Relaxed structures from a DFT study of Sn(NMe2)4 adsorbed on Si(100)-(2×1), with one OH and one H on each dimer, and every OH on the same side of the row

They can include metastable forms and reference structures, such as a clean host or a free molecule. Learned potentials proposed many of the starting structures, and made any amorphous part.

A slab (C8H48N4O4Si56Sn), relaxed in r2SCAN+rVV10 with the first 32 atoms held:
121
Lattice="10.8715 0 0 0 10.8715 0 0 0 35" pbc="T T F"
H 0.806 0.806 5.006
H 6.239 0.804 5
H 1.912 1.912 5.006
H 7.35 1.914 5
H 3.524 3.524 5.006
H 8.957 3.522 5
H 4.63 4.63 5.006
H 10.068 4.632 5
H 0.804 6.239 5
H 6.242 6.242 5.006
H 7.348 7.348 5.006
H 1.914 7.35 5
H 3.522 8.957 5
H 8.959 8.959 5.006
H 4.632 10.068 5
H 10.066 10.066 5.006
Si 0 0 5.928
Si 5.436 0 5.928
Si 2.718 2.718 5.928
Si 8.154 2.718 5.928
Si 0 5.436 5.928
Si 5.436 5.436 5.928
Si 2.718 8.154 5.928
Si 8.154 8.154 5.928
Si 4.077 1.359 7.287
Si 9.513 1.359 7.287
Si 1.359 4.077 7.287
Si 6.795 4.077 7.287
Si 4.077 6.795 7.287
Si 9.513 6.795 7.287
Si 1.359 9.513 7.287
Si 6.795 9.513 7.287
Si 8.127 0.023 8.647
Si 5.462 2.691 8.643
Si 10.85 2.74 8.641
Si 8.176 5.413 8.643
Si 2.695 5.458 8.642
Si 0.015 8.141 8.646
Si 5.418 8.177 8.642
Si 2.741 10.85 8.645
Si 1.354 1.359 9.921
Si 4.081 4.073 9.914
Si 6.799 6.798 9.921
Si 9.499 9.515 9.936
Si 6.791 1.354 10.09
Si 9.508 4.067 10.076
Si 1.359 6.803 10.069
Si 4.091 9.521 10.077
Si 10.863 0.009 11.248
Si 2.74 2.699 11.233
Si 5.446 5.427 11.229
Si 8.15 8.142 11.263
Si 8.155 2.706 11.486
Si 10.87 5.435 11.452
Si 2.736 8.156 11.456
Si 5.45 10.859 11.506
Si 1.436 4.011 12.675
Si 6.731 4.147 12.721
Si 4.164 6.729 12.701
Si 9.452 6.84 12.729
Si 1.306 9.583 12.692
Si 9.568 1.28 12.764
Si 4.011 1.42 12.75
Si 6.872 9.423 12.774
Si 2.17 0.521 13.922
Si 0.495 2.257 13.923
Si 4.919 3.25 13.924
Si 3.203 4.952 13.91
Si 7.654 5.93 13.949
Si 10.421 8.627 13.904
Si 5.916 7.631 14.003
Si 8.699 10.311 13.988
H 2.438 0.158 15.345
H 5.269 2.937 15.343
H 8.031 5.514 15.336
H 10.843 8.275 15.295
O 2.681 5.345 15.448
O 0.092 2.751 15.469
O 5.347 7.909 15.52
O 8.278 10.569 15.552
H 6.06 0.475 15.66
H 4.475 10.566 15.654
H 0.624 3.489 15.788
H 3.224 6.003 15.896
H 5.687 8.653 16.11
H 8.681 0.389 16.201
C 5.25 0.123 16.297
H 7.077 2.283 16.721
H 8.682 3.021 16.685
H 7.585 7.782 16.744
H 4.801 0.98 16.821
H 9.353 7.696 16.805
N 5.738 9.955 17.202
C 7.993 2.427 17.295
C 8.438 7.656 17.411
H 3.833 9.14 17.512
N 8.62 1.14 17.596
H 10.527 1.959 17.83
H 8.371 6.646 17.842
C 4.669 9.521 18.108
H 7.749 3.011 18.193
Sn 7.463 10.397 18.265
C 9.842 1.307 18.379
H 10.335 0.342 18.519
N 8.419 8.645 18.468
H 5.024 8.712 18.75
H 4.288 10.332 18.745
H 10.513 8.631 18.867
H 9.655 1.746 19.369
C 9.54 8.529 19.375
H 9.533 7.542 19.86
H 7.095 2.027 19.971
H 9.48 9.285 20.161
N 7.104 10.817 20.226
C 6.696 1.267 20.644
H 5.6 1.392 20.682
H 6.917 8.797 20.749
C 6.612 9.781 21.109
H 5.514 9.786 21.207
H 7.079 1.486 21.651
H 7.027 9.914 22.119

A slab (C8H48N4O4Si56Sn), relaxed in r2SCAN+rVV10 with the first 32 atoms held:
121
Lattice="10.8715 0 0 0 10.8715 0 0 0 35" pbc="T T F"
H 0.806 0.806 5.006
H 6.239 0.804 5
H 1.912 1.912 5.006
H 7.35 1.914 5
H 3.524 3.524 5.006
H 8.957 3.522 5
H 4.63 4.63 5.006
H 10.068 4.632 5
H 0.804 6.239 5
H 6.242 6.242 5.006
H 7.348 7.348 5.006
H 1.914 7.35 5
H 3.522 8.957 5
H 8.959 8.959 5.006
H 4.632 10.068 5
H 10.066 10.066 5.006
Si 0 0 5.928
Si 5.436 0 5.928
Si 2.718 2.718 5.928
Si 8.154 2.718 5.928
Si 0 5.436 5.928
Si 5.436 5.436 5.928
Si 2.718 8.154 5.928
Si 8.154 8.154 5.928
Si 4.077 1.359 7.287
Si 9.513 1.359 7.287
Si 1.359 4.077 7.287
Si 6.795 4.077 7.287
Si 4.077 6.795 7.287
Si 9.513 6.795 7.287
Si 1.359 9.513 7.287
Si 6.795 9.513 7.287
Si 8.131 0.022 8.642
Si 5.448 2.703 8.648
Si 10.852 2.743 8.642
Si 8.179 5.417 8.644
Si 2.692 5.457 8.647
Si 0.024 8.124 8.643
Si 5.415 8.177 8.641
Si 2.742 10.851 8.642
Si 1.367 1.367 9.919
Si 4.061 4.078 9.938
Si 6.798 6.799 9.921
Si 9.513 9.505 9.914
Si 6.794 1.366 10.071
Si 9.524 4.086 10.079
Si 1.352 6.784 10.089
Si 4.076 9.509 10.074
Si 5.438 5.441 11.237
Si 8.167 8.146 11.248
Si 0.018 10.856 11.213
Si 2.705 2.716 11.274
Si 5.44 -0.001 11.462
Si 8.167 2.721 11.457
Si 0.008 5.42 11.512
Si 2.72 8.142 11.469
Si 9.605 1.285 12.675
Si 4.014 1.408 12.727
Si 6.738 4.147 12.702
Si 4.142 6.722 12.728
Si 6.868 9.451 12.713
Si 1.297 9.574 12.708
Si 1.424 3.991 12.8
Si 9.442 6.859 12.753
Si 2.223 0.479 13.936
Si 4.963 3.203 13.908
Si 7.603 5.96 13.929
Si 5.913 7.683 13.941
Si 10.365 8.683 13.926
Si 8.659 10.398 13.918
Si 0.48 2.161 13.997
Si 3.265 4.919 13.973
H 2.591 0.073 15.329
H 5.362 2.855 15.31
H 10.138 5.102 15.293
H 7.888 5.592 15.349
H 10.741 8.374 15.341
O 10.787 2.345 15.533
O 2.97 5.351 15.527
O 5.474 8.131 15.485
O 8.208 10.852 15.46
H 8.79 0.65 15.842
H 0.792 5.87 15.763
H 6.003 8.844 15.857
H 0.13 3.138 16.127
C 10.707 5.508 16.137
H 3.216 4.699 16.274
H 10.133 6.353 16.539
H 2.239 7.955 16.808
H 3.889 2.052 16.92
H 2.137 2.278 16.96
H 8.935 3.761 17.014
N 0.037 4.447 17.134
H 3.638 7.038 17.345
C 3.064 2.471 17.506
N 3.27 3.911 17.676
C 2.795 7.627 17.698
H 5.356 3.785 17.847
C 9.631 4.124 17.779
H 0.193 8.002 18.223
H 3.187 8.523 18.196
H 9.172 4.994 18.265
C 4.505 4.187 18.408
Sn 1.604 4.912 18.413
H 3.026 1.932 18.463
H 9.758 3.34 18.525
H 4.651 5.264 18.517
N 1.97 6.885 18.643
C 0.812 7.659 19.066
H 4.517 3.731 19.408
H 0.552 2.323 19.537
H 1.145 8.553 19.61
H 0.178 7.079 19.742
N 1.061 4.242 20.25
C 0.875 2.819 20.455
H 1.794 2.314 20.797
H 0.105 2.638 21.218
H 1.793 5.951 21.228
C 1.585 4.9 21.431
H 2.515 4.437 21.798
H 0.853 4.849 22.249

A slab (C8H48N4O4Si56Sn), relaxed in r2SCAN+rVV10 with the first 32 atoms held:
121
Lattice="10.8715 0 0 0 10.8715 0 0 0 35" pbc="T T F"
H 0.806 0.806 5.006
H 6.239 0.804 5
H 1.912 1.912 5.006
H 7.35 1.914 5
H 3.524 3.524 5.006
H 8.957 3.522 5
H 4.63 4.63 5.006
H 10.068 4.632 5
H 0.804 6.239 5
H 6.242 6.242 5.006
H 7.348 7.348 5.006
H 1.914 7.35 5
H 3.522 8.957 5
H 8.959 8.959 5.006
H 4.632 10.068 5
H 10.066 10.066 5.006
Si 0 0 5.928
Si 5.436 0 5.928
Si 2.718 2.718 5.928
Si 8.154 2.718 5.928
Si 0 5.436 5.928
Si 5.436 5.436 5.928
Si 2.718 8.154 5.928
Si 8.154 8.154 5.928
Si 4.077 1.359 7.287
Si 9.513 1.359 7.287
Si 1.359 4.077 7.287
Si 6.795 4.077 7.287
Si 4.077 6.795 7.287
Si 9.513 6.795 7.287
Si 1.359 9.513 7.287
Si 6.795 9.513 7.287
Si 8.13 0.022 8.642
Si 5.45 2.705 8.646
Si 10.852 2.742 8.643
Si 8.177 5.414 8.644
Si 2.692 5.458 8.647
Si 0.026 8.127 8.642
Si 5.414 8.177 8.642
Si 2.74 10.85 8.643
Si 1.363 1.362 9.922
Si 4.064 4.079 9.937
Si 6.792 6.794 9.921
Si 9.516 9.509 9.913
Si 6.794 1.367 10.072
Si 9.524 4.084 10.079
Si 1.355 6.788 10.088
Si 4.073 9.507 10.076
Si 5.431 5.442 11.246
Si 8.175 8.135 11.233
Si 0.009 10.862 11.228
Si 2.716 2.705 11.265
Si 5.434 0.002 11.457
Si 8.168 2.721 11.462
Si 0.012 5.423 11.503
Si 2.719 8.144 11.48
Si 9.598 1.292 12.703
Si 4.016 1.408 12.736
Si 6.735 4.145 12.702
Si 9.446 6.855 12.75
Si 6.873 9.447 12.678
Si 1.293 9.58 12.716
Si 1.432 3.986 12.77
Si 4.136 6.721 12.752
Si 2.214 0.488 13.945
Si 4.971 3.201 13.921
Si 7.609 5.956 13.924
Si 5.932 7.691 13.923
Si 10.358 8.681 13.926
Si 8.642 10.384 13.913
Si 0.48 2.193 14.003
Si 3.252 4.894 13.974
H 2.585 0.062 15.331
H 5.38 2.857 15.317
H 7.886 5.595 15.347
H 10.714 8.363 15.344
O 10.786 2.476 15.52
O 2.803 5.198 15.524
O 5.52 8.185 15.467
O 8.121 10.78 15.451
H 0.609 5.936 15.725
H 9.896 5.154 15.772
H 6.052 8.922 15.789
H 8.662 0.572 15.894
H 0.285 3.201 16.113
H 3.264 5.839 16.177
H 2.577 2.598 16.341
C 10.703 5.562 16.389
H 1.694 7.714 16.836
H 3.296 8.46 16.804
H 4 1.746 16.934
H 10.282 6.401 16.964
C 3.051 2.204 17.241
N 0.364 4.493 17.233
C 2.62 7.837 17.4
H 2.408 1.399 17.634
H 9.344 3.664 17.584
N 3.255 6.539 17.628
H 5.183 7.321 17.82
N 3.285 3.26 18.199
C 10.204 4.019 18.162
Sn 2.131 4.898 18.246
H 2.392 8.378 18.328
C 4.504 6.668 18.375
H 4.981 5.689 18.472
H 10.58 3.181 18.752
H 9.851 4.8 18.851
H 5.066 2.537 19.045
C 4.053 2.837 19.349
H 4.357 7.086 19.381
H 3.6 1.973 19.863
H 4.14 3.645 20.077
H 1.912 7.289 20.135
N 1.842 5.196 20.244
H 1.578 3.151 20.631
C 1.487 6.501 20.758
H 0.398 6.665 20.817
C 1.324 4.122 21.062
H 0.229 4.16 21.185
H 1.887 6.633 21.773
H 1.765 4.16 22.069

A slab (C8H48N4O4Si56Sn), relaxed in r2SCAN+rVV10 with the first 32 atoms held:
121
Lattice="10.8715 0 0 0 10.8715 0 0 0 35" pbc="T T F"
H 0.806 0.806 5.006
H 6.239 0.804 5
H 1.912 1.912 5.006
H 7.35 1.914 5
H 3.524 3.524 5.006
H 8.957 3.522 5
H 4.63 4.63 5.006
H 10.068 4.632 5
H 0.804 6.239 5
H 6.242 6.242 5.006
H 7.348 7.348 5.006
H 1.914 7.35 5
H 3.522 8.957 5
H 8.959 8.959 5.006
H 4.632 10.068 5
H 10.066 10.066 5.006
Si 0 0 5.928
Si 5.436 0 5.928
Si 2.718 2.718 5.928
Si 8.154 2.718 5.928
Si 0 5.436 5.928
Si 5.436 5.436 5.928
Si 2.718 8.154 5.928
Si 8.154 8.154 5.928
Si 4.077 1.359 7.287
Si 9.513 1.359 7.287
Si 1.359 4.077 7.287
Si 6.795 4.077 7.287
Si 4.077 6.795 7.287
Si 9.513 6.795 7.287
Si 1.359 9.513 7.287
Si 6.795 9.513 7.287
Si 8.131 0.022 8.642
Si 5.45 2.705 8.646
Si 10.854 2.741 8.642
Si 8.177 5.414 8.645
Si 2.692 5.458 8.647
Si 0.026 8.127 8.643
Si 5.414 8.176 8.641
Si 2.74 10.848 8.643
Si 1.363 1.361 9.921
Si 4.063 4.079 9.936
Si 6.79 6.795 9.921
Si 9.517 9.508 9.914
Si 6.794 1.367 10.07
Si 9.527 4.084 10.077
Si 1.356 6.79 10.09
Si 4.072 9.503 10.076
Si 5.428 5.444 11.247
Si 8.175 8.134 11.234
Si 0.01 10.861 11.228
Si 2.715 2.705 11.263
Si 5.434 -0.001 11.454
Si 8.171 2.72 11.457
Si 0.014 5.423 11.504
Si 2.72 8.142 11.486
Si 9.599 1.292 12.701
Si 4.016 1.405 12.731
Si 6.741 4.147 12.692
Si 6.872 9.446 12.678
Si 1.295 9.582 12.72
Si 1.436 3.987 12.771
Si 4.133 6.716 12.763
Si 9.447 6.855 12.75
Si 2.215 0.494 13.949
Si 4.983 3.194 13.905
Si 7.608 5.955 13.922
Si 5.932 7.69 13.925
Si 10.357 8.683 13.926
Si 8.64 10.386 13.912
Si 0.478 2.197 14.002
Si 3.259 4.877 13.985
H 2.591 0.071 15.334
H 5.408 2.845 15.296
H 7.88 5.589 15.344
H 10.709 8.365 15.344
O 8.121 10.783 15.45
O 10.773 2.482 15.515
O 2.827 5.139 15.546
O 5.527 8.182 15.471
H 9.887 5.152 15.741
H 0.61 5.913 15.712
H 6.057 8.921 15.791
H 8.661 0.575 15.893
H 0.251 3.216 16.113
H 3.248 5.81 16.205
C 10.687 5.558 16.367
H 3.886 2.202 16.735
H 2.118 2.3 16.742
H 3.266 8.431 16.743
H 1.659 7.694 16.791
H 10.266 6.408 16.923
N 0.321 4.493 17.234
C 2.994 2.167 17.376
C 2.585 7.826 17.352
H 9.292 3.675 17.566
N 3.216 6.532 17.616
H 2.937 1.156 17.805
H 5.127 7.347 17.834
C 10.142 4.039 18.153
Sn 2.065 4.91 18.275
H 2.359 8.391 18.266
N 3.021 3.153 18.435
C 4.452 6.683 18.381
H 4.947 5.716 18.492
H 5.127 3.123 18.765
H 10.509 3.212 18.765
H 9.779 4.834 18.819
C 4.171 3.022 19.304
H 4.281 7.101 19.384
H 4.173 2.032 19.781
H 1.68 7.382 20.019
H 4.142 3.773 20.097
N 1.735 5.297 20.248
H 1.589 3.267 20.746
C 1.3 6.605 20.684
H 0.203 6.706 20.73
C 1.269 4.241 21.122
H 0.172 4.224 21.229
H 1.684 6.82 21.692
H 1.69 4.368 22.129

A slab (C8H48N4O4Si56Sn), relaxed in r2SCAN+rVV10 with the first 32 atoms held:
121
Lattice="10.8715 0 0 0 10.8715 0 0 0 35" pbc="T T F"
H 0.806 0.806 5.006
H 6.239 0.804 5
H 1.912 1.912 5.006
H 7.35 1.914 5
H 3.524 3.524 5.006
H 8.957 3.522 5
H 4.63 4.63 5.006
H 10.068 4.632 5
H 0.804 6.239 5
H 6.242 6.242 5.006
H 7.348 7.348 5.006
H 1.914 7.35 5
H 3.522 8.957 5
H 8.959 8.959 5.006
H 4.632 10.068 5
H 10.066 10.066 5.006
Si 0 0 5.928
Si 5.436 0 5.928
Si 2.718 2.718 5.928
Si 8.154 2.718 5.928
Si 0 5.436 5.928
Si 5.436 5.436 5.928
Si 2.718 8.154 5.928
Si 8.154 8.154 5.928
Si 4.077 1.359 7.287
Si 9.513 1.359 7.287
Si 1.359 4.077 7.287
Si 6.795 4.077 7.287
Si 4.077 6.795 7.287
Si 9.513 6.795 7.287
Si 1.359 9.513 7.287
Si 6.795 9.513 7.287
Si 8.136 0.003 8.64
Si 5.452 2.708 8.647
Si 10.849 2.744 8.634
Si 2.713 5.454 8.642
Si 0.006 8.142 8.646
Si 5.413 8.177 8.646
Si 2.751 10.838 8.643
Si 8.166 5.424 8.65
Si 1.367 1.36 9.893
Si 6.783 6.807 9.945
Si 6.783 1.332 10.043
Si 4.104 4.107 9.958
Si 1.369 6.805 10.042
Si 9.485 9.494 9.962
Si 9.512 4.084 10.064
Si 4.085 9.497 10.095
Si 0.011 0.003 11.213
Si 2.735 2.706 11.211
Si 5.459 5.477 11.325
Si 8.119 8.128 11.323
Si 8.136 2.689 11.406
Si 0.024 5.459 11.43
Si 2.711 8.131 11.478
Si 5.449 10.863 11.486
Si 9.586 1.313 12.666
Si 4.002 1.414 12.706
Si 1.423 3.999 12.655
Si 6.752 4.091 12.702
Si 9.492 6.86 12.737
Si 1.309 9.608 12.693
Si 4.081 6.691 12.812
Si 6.874 9.466 12.813
Si 2.186 0.54 13.906
Si 0.498 2.232 13.888
Si 4.941 3.192 13.9
Si 10.399 8.699 13.9
Si 8.719 10.42 13.944
Si 3.172 4.82 13.989
Si 8.371 5.211 13.976
H 9.456 4.178 14.065
Si 5.236 8.308 14.092
O 4.114 9.49 14.397
H 5.287 2.837 15.309
H 2.422 7.91 15.307
H 10.741 8.416 15.32
H 2.43 0.279 15.358
H 4.05 9.774 15.367
O 8.414 0.011 15.518
O 0.087 2.596 15.47
O 2.653 4.935 15.539
N 7.875 5.556 15.617
H 9.008 0.696 15.848
H 7.429 3.507 15.838
H 8.452 7.573 15.762
H 6.075 10.809 15.841
H 0.687 3.235 15.875
H 3.045 5.68 16.136
C 8.545 6.639 16.32
H 1.285 7.048 16.34
C 2.171 7.691 16.347
C 7.857 4.328 16.417
H 9.619 6.448 16.483
H 4.904 1.052 16.556
C 5.476 0.133 16.73
H 8.868 4.025 16.727
Sn 5.155 7.903 16.749
H 1.898 8.638 16.83
N 3.267 6.984 17.013
N 4.56 9.907 17.005
H 7.242 4.46 17.309
H 8.081 6.789 17.297
H 6.176 0.333 17.555
H 3.147 0.226 18.005
C 3.76 10.203 18.181
H 1.997 5.891 18.265
C 2.846 6.581 18.353
H 3.091 9.378 18.419
H 5.624 5.423 18.574
N 5.96 7.501 18.588
H 6.663 9.472 18.752
H 3.645 6.068 18.882
H 2.522 7.426 18.974
H 7.925 8.248 18.984
H 7.263 5.88 19.058
C 6.204 6.176 19.11
H 4.38 10.397 19.07
C 6.861 8.48 19.158
H 5.913 6.133 20.17
H 6.715 8.528 20.246

A slab (C8H48N4O4Si56Sn), relaxed in r2SCAN+rVV10 with the first 32 atoms held:
121
Lattice="10.8715 0 0 0 10.8715 0 0 0 35" pbc="T T F"
H 0.806 0.806 5.006
H 6.239 0.804 5
H 1.912 1.912 5.006
H 7.35 1.914 5
H 3.524 3.524 5.006
H 8.957 3.522 5
H 4.63 4.63 5.006
H 10.068 4.632 5
H 0.804 6.239 5
H 6.242 6.242 5.006
H 7.348 7.348 5.006
H 1.914 7.35 5
H 3.522 8.957 5
H 8.959 8.959 5.006
H 4.632 10.068 5
H 10.066 10.066 5.006
Si 0 0 5.928
Si 5.436 0 5.928
Si 2.718 2.718 5.928
Si 8.154 2.718 5.928
Si 0 5.436 5.928
Si 5.436 5.436 5.928
Si 2.718 8.154 5.928
Si 8.154 8.154 5.928
Si 4.077 1.359 7.287
Si 9.513 1.359 7.287
Si 1.359 4.077 7.287
Si 6.795 4.077 7.287
Si 4.077 6.795 7.287
Si 9.513 6.795 7.287
Si 1.359 9.513 7.287
Si 6.795 9.513 7.287
Si 8.127 0.03 8.636
Si 5.456 2.711 8.647
Si 8.166 5.405 8.64
Si 2.699 5.457 8.649
Si 0.04 8.128 8.636
Si 5.417 8.154 8.643
Si 2.715 10.87 8.646
Si 10.866 2.735 8.651
Si 4.078 4.087 9.948
Si 6.769 6.746 9.944
Si 9.531 9.524 9.882
Si 1.367 1.381 9.986
Si 4.049 9.5 10.026
Si 6.795 1.38 10.072
Si 9.52 4.08 10.059
Si 1.368 6.786 10.086
Si 8.197 8.116 11.148
Si 10.828 0.019 11.263
Si 2.764 2.745 11.322
Si 5.396 5.415 11.342
Si 5.414 10.844 11.388
Si 8.188 2.723 11.471
Si 0.006 5.413 11.468
Si 2.724 8.166 11.469
Si 6.914 9.455 12.527
Si 4.013 1.334 12.739
Si 9.47 6.881 12.682
Si 1.242 9.564 12.696
Si 9.521 1.265 12.799
Si 1.419 4.003 12.772
Si 6.78 4.141 12.762
Si 4.16 6.803 12.802
Si 2.175 0.455 13.921
Si 7.68 5.993 13.897
Si 6.046 7.765 13.877
Si 10.285 8.713 13.906
Si 0.474 2.188 13.963
Si 5.654 2.463 14.005
Si 8.518 10.328 14.012
H 6.725 1.42 14.12
Si 2.602 5.576 14.085
O 1.305 6.579 14.356
H 1.423 7.317 14.962
H 2.532 0.038 15.314
H 8.031 5.701 15.321
H 10.631 8.387 15.329
H 5.265 5.446 15.41
O 5.93 8.4 15.406
O 0.004 2.546 15.523
H 6.64 9.088 15.515
O 7.882 10.382 15.478
N 3.189 5.147 15.676
H 0.697 2.87 16.104
C 4.472 5.663 16.131
H 4.47 6.747 16.306
H 6.896 0.167 16.42
H 2.608 2.334 16.352
H 8.718 4.031 16.394
H 1.23 4.907 16.444
H 4.514 10.565 16.378
H 8.457 2.293 16.531
Sn 5.592 2.569 16.628
C 2.205 5.293 16.747
H 2.057 6.346 17.035
C 8.413 3.235 17.085
H 4.729 5.184 17.08
N 6.265 0.531 17.213
C 5.075 10.538 17.312
C 2.707 2.187 17.431
H 5.375 9.504 17.492
H 2.555 1.116 17.634
H 2.556 4.755 17.63
H 7.163 5.593 17.631
N 7.098 3.453 17.674
H 1.887 2.722 17.935
N 3.986 2.69 17.872
H 9.174 3.179 17.877
H 4.438 0.009 18.127
H 7.977 1.024 18.34
C 7 4.747 18.315
C 7.073 0.431 18.441
H 7.35 10.257 18.596
H 6.025 4.876 18.79
H 7.762 4.814 19.104
H 6.507 0.789 19.301
C 4.164 2.579 19.305
H 5.171 2.882 19.596
H 3.994 1.556 19.682
H 3.45 3.232 19.829

The free adsorbate (C8H24N4Sn), relaxed in r2SCAN+rVV10:
37
C8H24N4Sn
Sn 0 0 0.002
C -0.523 2.788 0.982
N 0.44 1.967 0.271
C 1.063 2.686 -0.824
H -1.3 3.208 0.323
H -0.015 3.635 1.463
H -1.022 2.21 1.763
H 1.732 2.031 -1.384
H 1.656 3.524 -0.436
H 0.331 3.108 -1.533
C 1.639 -2.122 -1.355
N 1.673 -0.754 -0.874
C 2.958 -0.413 -0.295
H 0.644 -2.377 -1.725
H 1.909 -2.857 -0.579
H 2.349 -2.25 -2.183
H 3.742 -0.451 -1.063
H 2.941 0.599 0.115
H 3.262 -1.099 0.512
C -2.87 -0.36 -0.815
N -1.501 -0.598 -1.233
C -1.326 -0.397 -2.66
H -3.539 -1.099 -1.277
H -2.965 -0.453 0.268
H -3.241 0.637 -1.103
H -1.915 -1.135 -3.22
H -0.279 -0.52 -2.942
H -1.652 0.601 -2.996
C 0.166 -0.207 2.995
N -0.611 -0.617 1.84
C -1.106 -1.975 1.972
H 0.583 0.79 2.845
H 1 -0.893 3.217
H -0.472 -0.176 3.888
H -1.634 -2.283 1.068
H -1.81 -2.041 2.812
H -0.305 -2.708 2.162
